Relaxed point defects in Ca3Ti2O7 (Cmc21)

Each is one defect in a periodic cell, named by the atoms that it adds and removes. Nearby atoms may have rearranged, and its site needn't be the most stable one. Unless it was free, the lattice is the bulk crystal's, which may come from another functional.

One interstitial H atom (Ca24HO56Ti16, charge +1), loosely relaxed in r2SCAN:
97
Lattice="0 0 10.9017 9.6929 2.7028 5.4509 0 10.8113 5.4509" pbc="T T T"
Ca 3.618 1.391 2.537
O 2.185 5.577 3.902
O 1.622 2.933 4.282
O 0.006 0.969 5.34
Ca 3.61 4.023 5.276
Ti 1.916 1.327 5.435
Ti 1.901 6.746 5.445
O 3.818 1.701 5.525
Ti 7.759 4.044 5.455
O 3.82 7.085 5.539
O 5.854 4.366 5.555
O 7.535 2.487 6.626
O 2.144 5.204 6.635
O 2.155 10.603 6.623
O 1.614 2.499 7.019
O 8.042 5.21 7.031
O 1.626 7.893 7.028
Ca 3.63 1.359 7.96
Ca 6.044 4.033 7.956
Ca 3.608 6.797 7.98
O 9.651 7.234 8.034
Ca 6.043 9.532 7.975
O 0 4.446 8.137
O 0 9.81 8.106
O 3.821 3.678 8.242
Ti 1.918 4.042 8.154
Ti 7.639 6.749 8.166
Ti 1.928 9.459 8.16
Ca 9.665 4.024 8.349
O 5.82 6.35 8.313
O 3.826 9.113 8.274
Ca 0.009 1.365 8.396
Ca 0.006 6.799 8.432
O 7.538 2.906 9.338
O 7.464 8.296 9.346
O 2.158 11.012 9.336
O 2.194 5.58 9.377
O 8.072 5.619 9.743
O 1.626 2.895 9.751
O 1.643 8.279 9.76
O 8.057 10.999 9.751
Ca 3.655 3.993 10.587
Ca 3.636 9.423 10.7
Ca 6.054 12.125 10.703
Ca 6.047 6.701 10.773
O 9.686 9.061 10.785
Ti 1.928 1.358 10.899
Ti 7.771 4.062 10.859
O 0.023 6.336 10.885
Ti 1.965 6.745 10.911
Ti 7.744 9.458 10.885
O 3.823 1.697 11.03
O 5.872 4.379 11.021
O 3.841 7.139 11.023
O 5.858 9.812 11.033
Ca 0.005 9.431 11.105
Ca 9.684 12.141 11.111
Ca 9.667 6.719 11.16
O 7.546 2.505 12.078
O 2.39 5.164 12.147
O 7.546 7.904 12.07
O 2.156 10.612 12.058
O 1.619 2.518 12.501
O 8.092 5.218 12.461
O 1.646 7.9 12.494
O 8.065 10.595 12.489
H 3.737 4.347 13.047
Ca 6.214 4.138 13.456
Ca 3.614 6.876 13.49
Ca 6.064 9.512 13.453
O 0.004 9.82 13.541
Ti 1.688 4.09 13.65
Ti 7.768 6.784 13.61
Ti 1.919 9.474 13.627
Ti 7.762 12.139 13.617
O 3.99 3.705 13.747
O 5.856 6.443 13.697
O 5.863 11.834 13.749
O 3.831 9.178 13.751
O 7.559 2.877 14.814
O 7.543 8.3 14.807
O 2.133 11.032 14.794
O 8.023 5.575 15.178
O 1.637 8.306 15.202
O 8.072 10.994 15.213
Ca 6.035 6.692 16.12
Ca 3.631 9.417 16.169
Ca 6.06 12.124 16.173
O 9.688 3.69 16.308
Ti 7.758 9.452 16.359
O 5.861 9.806 16.449
Ca 9.642 6.701 16.498
O 7.451 7.886 17.526
O 8.043 10.602 17.929
Ti 7.751 12.173 19.057
O 5.857 11.835 19.185
Ca 9.664 9.579 19.299

One interstitial H atom (Ca24HO56Ti16, charge -1), loosely relaxed in r2SCAN:
97
Lattice="0 0 10.9017 9.6929 2.7028 5.4509 0 10.8113 5.4509" pbc="T T T"
Ca 3.628 1.414 2.518
O 2.105 5.613 3.868
O 1.638 2.918 4.306
O 5.933 4.088 5.044
Ca 3.668 4.033 5.278
O 0.019 0.955 5.353
Ti 1.934 1.334 5.429
Ti 7.771 4.017 5.423
Ti 1.931 6.767 5.437
O 3.781 7.192 5.364
O 3.831 1.72 5.57
Ca 0.015 4.038 5.688
O 7.519 2.488 6.593
O 2.153 5.207 6.612
O 2.17 10.583 6.609
H 4.786 5.325 6.697
O 1.628 2.502 7.038
O 7.841 5.199 6.984
O 1.645 7.899 7.028
Ca 3.701 6.732 7.909
Ca 3.628 1.347 7.959
Ca 6.057 9.55 8.015
Ca 5.968 4.163 8.079
O 9.644 7.088 8.059
O 0.004 9.849 8.114
Ti 1.939 4.044 8.184
Ti 7.697 6.796 8.222
Ti 1.962 9.461 8.159
O 3.842 9.097 8.28
Ca 0.019 1.359 8.384
O 3.781 3.614 8.408
Ca 9.638 4.11 8.383
Ca 0.007 6.788 8.403
O 5.877 6.487 8.58
O 7.544 2.935 9.308
O 2.19 5.624 9.329
O 7.584 8.375 9.326
O 2.201 11.02 9.335
O 1.579 2.917 9.793
O 8.098 5.608 9.772
O 1.645 8.312 9.758
O 8.067 11.039 9.754
Ca 3.645 9.376 10.717
Ca 6.043 12.164 10.674
Ca 3.618 4.001 10.776
O 9.687 9.096 10.821
O 0.001 0.96 10.868
Ti 1.906 1.353 10.893
Ti 7.772 4.049 10.91
Ti 1.934 6.737 10.895
Ca 6.055 6.659 10.865
Ti 7.776 9.481 10.897
O 3.811 1.681 11.02
O 5.866 4.333 10.997
O 5.863 9.823 10.995
O 3.827 7.064 11.087
Ca 9.688 12.133 11.146
O 7.562 2.457 12.011
O 2.082 5.172 12.042
O 2.198 10.606 12.043
O 7.538 7.926 12.08
O 1.618 2.466 12.5
O 8.061 5.198 12.474
O 1.655 7.877 12.486
O 8.077 10.619 12.486
Ca 6.075 9.526 13.423
O 0.041 9.821 13.42
Ca 6.074 4.048 13.521
Ca 3.633 6.814 13.497
Ti 1.901 4.051 13.625
Ti 7.772 6.768 13.65
O 9.687 7.154 13.557
Ti 1.908 9.449 13.601
Ti 7.766 12.183 13.626
O 3.796 3.741 13.657
O 5.867 6.393 13.706
O 3.844 9.145 13.713
O 5.858 11.839 13.73
Ca 0.006 6.754 13.836
O 7.767 2.89 14.691
O 7.494 8.312 14.803
O 2.135 11.029 14.776
O 8.087 5.618 15.201
O 1.58 8.342 15.186
O 8.031 11.019 15.206
Ca 3.638 9.474 16.104
Ca 6.039 12.165 16.135
Ca 6.008 6.545 16.19
O 9.668 9.082 16.262
Ti 7.72 9.45 16.358
O 5.845 9.873 16.48
Ca 9.69 12.125 16.514
Ca 9.658 6.756 16.575
O 7.41 7.888 17.529
O 8.064 10.56 17.944
Ti 7.807 12.173 19.047
O 5.873 11.901 19.184

One interstitial H atom (Ca24HO56Ti16, atomic moments summing to 0.7 μB), loosely relaxed in r2SCAN:
97
Lattice="0 0 10.9017 9.6929 2.7028 5.4509 0 10.8113 5.4509" pbc="T T T"
Ca 3.622 1.393 2.543
O 2.144 5.6 3.883
O 1.62 2.895 4.29
Ca 3.578 3.966 5.222
O 0 0.953 5.382
Ti 1.915 1.325 5.435
O 5.832 4.342 5.401
O 0.002 6.383 5.365
Ti 1.93 6.753 5.434
O 3.828 1.668 5.543
Ti 7.815 4.048 5.463
O 3.808 7.162 5.47
Ca 0.006 4.036 5.664
Ca 0.001 9.416 5.674
H 4.988 5.184 6.455
O 7.491 2.512 6.628
O 2.174 5.198 6.61
O 2.157 10.595 6.605
O 1.645 2.502 7.027
O 7.999 5.187 7.031
O 1.633 7.895 7.027
Ca 3.675 6.751 7.908
Ca 3.635 1.365 7.959
Ca 6.052 9.509 7.984
Ca 6.049 4.104 8.062
O 0.005 4.441 8.097
O 9.675 7.128 8.085
Ti 1.948 4.049 8.173
Ti 7.737 6.78 8.193
Ti 1.936 9.45 8.16
O 3.819 3.665 8.348
O 3.825 9.099 8.277
Ca 0.009 1.384 8.389
Ca 9.681 4.085 8.411
O 5.874 6.441 8.426
Ca 0.005 6.79 8.396
O 2.186 5.625 9.329
O 7.549 8.338 9.335
O 2.159 11.01 9.332
O 7.538 2.901 9.354
O 1.608 2.911 9.772
O 8.077 5.602 9.769
O 1.623 8.316 9.76
O 8.057 11.023 9.762
Ca 3.628 4.011 10.736
Ca 3.633 9.413 10.705
Ca 6.056 12.124 10.706
Ca 6.053 6.71 10.774
Ti 1.942 1.348 10.891
Ti 7.766 4.057 10.915
Ti 1.936 6.753 10.882
Ti 7.767 9.469 10.898
O 3.822 1.685 11.018
O 5.859 4.381 10.999
O 5.861 9.791 11.013
O 3.82 7.101 11.051
O 7.514 2.49 12.071
O 2.135 5.189 12.054
O 7.555 7.906 12.064
O 2.155 10.596 12.053
O 1.61 2.481 12.477
O 8.061 5.193 12.486
O 1.618 7.899 12.484
O 8.059 10.609 12.484
Ca 6.058 9.512 13.435
Ca 6.054 4.124 13.471
Ca 3.618 6.815 13.456
O 9.683 12.546 13.531
Ti 1.903 4.056 13.598
Ti 7.789 6.777 13.617
Ti 1.906 9.456 13.613
Ti 7.767 12.174 13.626
O 3.812 3.711 13.696
O 5.859 6.444 13.694
O 3.822 9.142 13.724
O 5.858 11.825 13.75
O 7.522 2.897 14.79
O 7.523 8.311 14.789
O 2.147 11.032 14.781
O 8.056 5.611 15.203
O 1.609 8.321 15.193
O 8.055 11.012 15.211
Ca 6.05 6.744 16.088
Ca 3.627 9.447 16.128
Ca 6.056 12.114 16.163
O 9.671 3.653 16.267
O 9.683 9.071 16.265
Ti 7.767 9.464 16.357
O 5.855 9.794 16.453
Ca 9.678 6.745 16.571
Ca 9.685 12.125 16.574
O 7.491 7.885 17.518
O 8.055 10.595 17.933
O 9.684 12.556 18.982
Ti 7.754 12.183 19.078
O 5.851 11.815 19.185
Ca 9.683 9.483 19.296

One interstitial H atom (Ca24HO56Ti16, charge +1), loosely relaxed in HSE06:
97
Lattice="0 0 10.9017 9.6929 2.7028 5.4509 0 10.8113 5.4509" pbc="T T T"
Ca 3.616 1.388 2.532
O 2.181 5.573 3.907
O 1.631 2.927 4.284
O 0.004 0.978 5.35
Ca 3.611 4.019 5.284
Ti 1.916 1.328 5.429
Ti 1.904 6.749 5.438
O 3.807 1.696 5.526
Ti 7.762 4.044 5.451
O 3.812 7.08 5.543
O 5.866 4.361 5.558
O 7.535 2.489 6.633
O 2.144 5.208 6.64
O 2.155 10.606 6.629
O 1.621 2.509 7.016
O 8.034 5.217 7.031
O 1.635 7.9 7.024
Ca 3.629 1.365 7.961
Ca 6.046 4.039 7.955
Ca 3.606 6.805 7.982
O 9.663 7.216 8.043
Ca 6.045 9.534 7.977
Ti 1.917 4.045 8.147
O 0.002 9.806 8.113
O 3.813 3.686 8.243
Ti 7.635 6.749 8.159
Ti 1.929 9.456 8.153
Ca 9.664 4.021 8.344
O 5.83 6.36 8.307
O 3.818 9.12 8.273
Ca 0.011 1.362 8.385
Ca 0.008 6.794 8.418
O 7.536 2.903 9.348
O 2.156 11.007 9.342
O 2.194 5.579 9.384
O 7.469 8.292 9.352
O 8.06 5.615 9.74
O 8.049 10.993 9.749
O 1.633 2.893 9.75
O 1.651 8.27 9.762
Ca 3.651 3.989 10.586
Ca 3.638 9.42 10.7
Ca 6.053 12.122 10.7
Ca 6.044 6.695 10.773
O 9.688 9.07 10.79
Ti 1.926 1.362 10.894
Ti 7.767 4.064 10.854
O 0.022 6.342 10.888
Ti 1.966 6.743 10.909
Ti 7.745 9.46 10.878
O 3.81 1.692 11.026
O 5.878 4.377 11.022
O 3.828 7.133 11.02
O 5.871 9.808 11.029
Ca 9.664 6.722 11.147
Ca 0.006 9.432 11.096
Ca 9.683 12.146 11.1
O 7.547 2.507 12.083
O 7.544 7.907 12.075
O 2.156 10.618 12.065
O 2.378 5.156 12.16
O 1.622 2.526 12.506
O 8.081 5.225 12.463
O 1.657 7.906 12.495
O 8.056 10.6 12.487
H 3.768 4.344 13.054
Ca 6.222 4.136 13.46
Ca 3.611 6.883 13.49
Ca 6.062 9.519 13.451
O 0.003 9.813 13.549
Ti 7.765 6.787 13.604
O 9.691 7.139 13.589
Ti 1.918 9.476 13.62
Ti 7.763 12.138 13.612
Ti 1.685 4.083 13.654
O 5.863 6.445 13.701
O 3.819 9.181 13.748
O 5.874 11.839 13.746
O 3.985 3.704 13.756
O 7.562 2.875 14.822
O 7.539 8.299 14.816
O 2.132 11.03 14.803
O 8.015 5.57 15.178
O 1.644 8.301 15.199
O 8.064 10.988 15.212
Ca 6.036 6.687 16.124
Ca 3.631 9.411 16.168
Ca 6.06 12.119 16.173
O 9.687 3.701 16.313
Ti 7.759 9.454 16.354
Ca 9.64 6.707 16.481
O 5.873 9.802 16.45
O 7.455 7.889 17.532
O 8.035 10.608 17.932
Ti 7.749 12.174 19.052
O 5.866 11.837 19.183
Ca 9.665 9.574 19.287

One interstitial H atom (Ca24HO56Ti16, atomic moments summing to 0.6 μB), relaxed in HSE06:
97
Lattice="0 0 10.9017 9.6929 2.7028 5.4509 0 10.8113 5.4509" pbc="T T T"
Ca 3.624 1.402 2.543
O 2.144 5.599 3.889
O 1.628 2.886 4.293
Ca 3.577 3.964 5.22
O 0.001 0.962 5.386
Ti 1.917 1.322 5.431
O 5.833 4.34 5.395
O 0.002 6.392 5.372
Ti 1.93 6.756 5.428
O 3.816 1.664 5.545
Ti 7.814 4.048 5.458
O 3.8 7.155 5.477
Ca 0.006 4.041 5.652
Ca 0.001 9.417 5.665
H 4.986 5.204 6.453
O 7.493 2.512 6.632
O 2.179 5.204 6.619
O 2.156 10.6 6.614
O 1.653 2.509 7.025
O 7.98 5.19 7.028
O 1.641 7.899 7.029
Ca 3.67 6.761 7.919
Ca 3.636 1.371 7.962
Ca 6.053 9.515 7.984
Ca 6.057 4.098 8.076
O 0.006 4.429 8.101
O 9.675 7.116 8.088
Ti 1.952 4.046 8.168
Ti 7.733 6.778 8.184
Ti 1.94 9.447 8.154
O 3.811 3.673 8.349
O 3.817 9.107 8.282
Ca 0.008 1.378 8.376
Ca 9.679 4.081 8.396
O 5.88 6.445 8.416
Ca 0.004 6.782 8.383
O 2.184 5.622 9.338
O 7.552 8.333 9.338
O 2.158 11.007 9.338
O 7.544 2.895 9.362
O 1.613 2.905 9.771
O 8.07 5.595 9.764
O 1.63 8.311 9.761
O 8.049 11.019 9.76
Ca 3.627 4.002 10.74
Ca 3.633 9.408 10.709
Ca 6.055 12.121 10.705
Ca 6.049 6.703 10.769
Ti 1.943 1.353 10.887
Ti 7.765 4.057 10.908
Ti 1.936 6.755 10.878
Ti 7.766 9.469 10.888
O 3.812 1.676 11.018
O 5.87 4.376 11
O 5.87 9.786 11.011
O 3.808 7.095 11.052
O 7.515 2.493 12.077
O 2.133 5.192 12.062
O 7.555 7.905 12.067
O 2.156 10.6 12.063
O 1.618 2.488 12.477
O 8.053 5.198 12.485
O 1.625 7.907 12.485
O 8.05 10.613 12.482
Ca 6.061 9.514 13.434
Ca 6.056 4.125 13.477
Ca 3.619 6.823 13.456
O 9.686 12.535 13.538
Ti 1.906 4.055 13.595
Ti 7.788 6.775 13.61
Ti 1.906 9.455 13.61
Ti 7.766 12.17 13.619
O 3.804 3.716 13.699
O 5.869 6.447 13.696
O 3.812 9.15 13.727
O 5.868 11.827 13.748
O 7.53 2.895 14.798
O 7.524 8.307 14.796
O 2.145 11.031 14.791
O 8.05 5.604 15.203
O 1.616 8.317 15.193
O 8.048 11.006 15.208
Ca 6.055 6.743 16.086
Ca 3.628 9.44 16.133
Ca 6.059 12.111 16.162
O 9.667 3.664 16.278
O 9.682 9.081 16.271
Ti 7.765 9.467 16.351
O 5.865 9.795 16.453
Ca 9.676 6.749 16.557
Ca 9.683 12.129 16.563
O 7.491 7.889 17.524
O 8.045 10.6 17.935
O 9.683 12.546 18.987
Ti 7.751 12.183 19.072
O 5.86 11.821 19.188
Ca 9.682 9.479 19.286

One interstitial H atom (Ca24HO56Ti16, charge -1), relaxed in HSE06:
97
Lattice="0 0 10.9017 9.6929 2.7028 5.4509 0 10.8113 5.4509" pbc="T T T"
Ca 3.625 1.416 2.517
O 2.107 5.609 3.874
O 1.646 2.911 4.306
O 5.944 4.095 5.041
Ca 3.668 4.031 5.28
O 0.021 0.962 5.358
Ti 1.939 1.336 5.423
Ti 7.767 4.016 5.418
Ti 1.929 6.77 5.431
O 3.77 7.183 5.369
O 3.824 1.715 5.569
Ca 0.014 4.042 5.679
O 7.522 2.485 6.596
O 2.151 5.211 6.62
O 2.169 10.583 6.618
H 4.785 5.349 6.69
O 1.635 2.507 7.036
O 7.831 5.205 6.984
O 1.654 7.902 7.027
Ca 3.693 6.741 7.916
Ca 3.63 1.355 7.96
Ca 6.061 9.55 8.013
Ca 5.974 4.173 8.087
O 9.649 7.079 8.064
O 0.004 9.835 8.116
Ti 1.941 4.041 8.18
Ti 7.698 6.796 8.214
Ti 1.963 9.453 8.155
O 3.835 9.108 8.285
Ca 0.014 1.359 8.379
O 3.772 3.622 8.408
Ca 9.638 4.099 8.368
Ca 0.01 6.785 8.392
O 5.887 6.508 8.569
O 7.546 2.926 9.317
O 2.187 5.621 9.339
O 7.595 8.374 9.327
O 2.199 11.016 9.34
O 1.58 2.91 9.793
O 8.091 5.597 9.764
O 1.653 8.305 9.765
O 8.058 11.033 9.753
Ca 3.641 9.375 10.721
Ca 6.046 12.164 10.673
Ca 3.611 3.989 10.778
O 9.686 9.104 10.83
O 0.004 0.966 10.88
Ti 1.904 1.357 10.892
Ti 7.778 4.048 10.904
Ti 1.935 6.735 10.895
Ca 6.055 6.659 10.857
Ti 7.776 9.478 10.889
O 3.802 1.671 11.023
O 5.876 4.329 10.986
O 5.871 9.817 10.992
O 3.816 7.061 11.087
Ca 9.688 12.132 11.135
O 7.557 2.463 12.022
O 2.086 5.177 12.054
O 7.537 7.926 12.084
O 2.197 10.612 12.052
O 1.627 2.471 12.501
O 8.049 5.199 12.471
O 1.659 7.888 12.486
O 8.065 10.621 12.486
Ca 6.073 9.526 13.422
O 0.039 9.815 13.429
Ca 6.08 4.053 13.525
Ca 3.631 6.824 13.499
Ti 1.908 4.049 13.621
Ti 7.772 6.764 13.647
O 9.686 7.144 13.561
Ti 1.906 9.45 13.597
Ti 7.763 12.181 13.618
O 3.792 3.741 13.652
O 5.876 6.4 13.699
O 3.833 9.156 13.716
O 5.868 11.836 13.735
Ca 0.004 6.754 13.829
O 7.771 2.882 14.7
O 7.494 8.309 14.806
O 2.132 11.03 14.785
O 8.079 5.617 15.2
O 1.584 8.338 15.181
O 8.026 11.013 15.203
Ca 3.636 9.463 16.107
Ca 6.043 12.153 16.139
Ca 6.011 6.548 16.189
O 9.666 9.088 16.266
Ti 7.719 9.454 16.352
O 5.854 9.864 16.476
Ca 9.689 12.127 16.509
Ca 9.658 6.757 16.567
O 7.416 7.894 17.532
O 8.055 10.567 17.946
Ti 7.806 12.171 19.047
O 5.88 11.903 19.187
